Relaxed point defects in Cs2Sn2ICl5 (Amm2)

Each is one defect in a periodic cell, named by the atoms that it adds and removes. Nearby atoms may have rearranged, and its site needn't be the most stable one. Unless it was free, the lattice is the bulk crystal's, which may come from another functional.

Na in place of one Sn atom (Cl25Cs10I5NaSn9, charge -1), loosely relaxed in r2SCAN+rVV10:
50
Lattice="0 11.7347 0 5.5489 0 11.1325 11.0978 5.8673 -5.5662" pbc="T T T"
Cl 8.456 6.065 -3.415
Sn 8.362 15.002 -3.074
Cl 11.072 15.14 -3.136
Sn 8.368 8.759 -2.964
Cl 11.11 8.818 -3.01
I 8.275 11.93 -2.611
Cl 8.363 3.681 -0.544
Cs 11.239 5.991 -0.544
Cl 2.697 8.123 -0.529
Cl 2.849 3.295 -0.325
Cl 8.52 8.311 -0.348
Cs 5.551 5.955 -0.218
Cs 11.156 11.079 -0.09
Cs 0.079 0.635 -0.027
Cs 5.465 12.113 0.064
Cl 8.343 11.727 2.127
Cl 13.814 11.503 2.23
Cl 2.726 11.922 2.265
Cl 5.554 9.263 2.363
Sn 2.745 9.117 2.455
Sn 13.85 14.294 2.486
Sn 8.303 14.489 2.521
Cl 5.553 2.764 2.622
Na 2.801 2.86 2.584
Sn 13.866 8.791 2.57
Sn 8.273 8.99 2.567
Cl 11.097 14.18 2.591
Cl 11.108 8.884 2.74
I 2.794 5.955 2.819
I 13.94 5.644 2.883
I 8.288 5.862 2.966
Cl 2.767 9.412 5.007
Cl 13.859 13.965 5.035
Cl 8.245 9.465 5.11
Cs 5.435 11.788 5.07
Cl 8.27 14.127 5.09
Cs 11.102 11.657 5.166
Cl 2.771 2.664 5.335
Cl 13.893 9.178 5.294
Cs 5.457 5.191 5.518
Cs 11.152 6.112 5.569
Cl 8.28 5.735 7.72
Cl 5.521 8.163 8.057
Sn 8.26 8.498 8.072
Sn 8.387 3.039 8.197
Cl 11.091 3.392 8.208
Cl 11.064 8.425 8.216
Cl 5.576 3.053 8.318
I 8.362 11.616 8.433
Cs 5.54 5.798 10.879
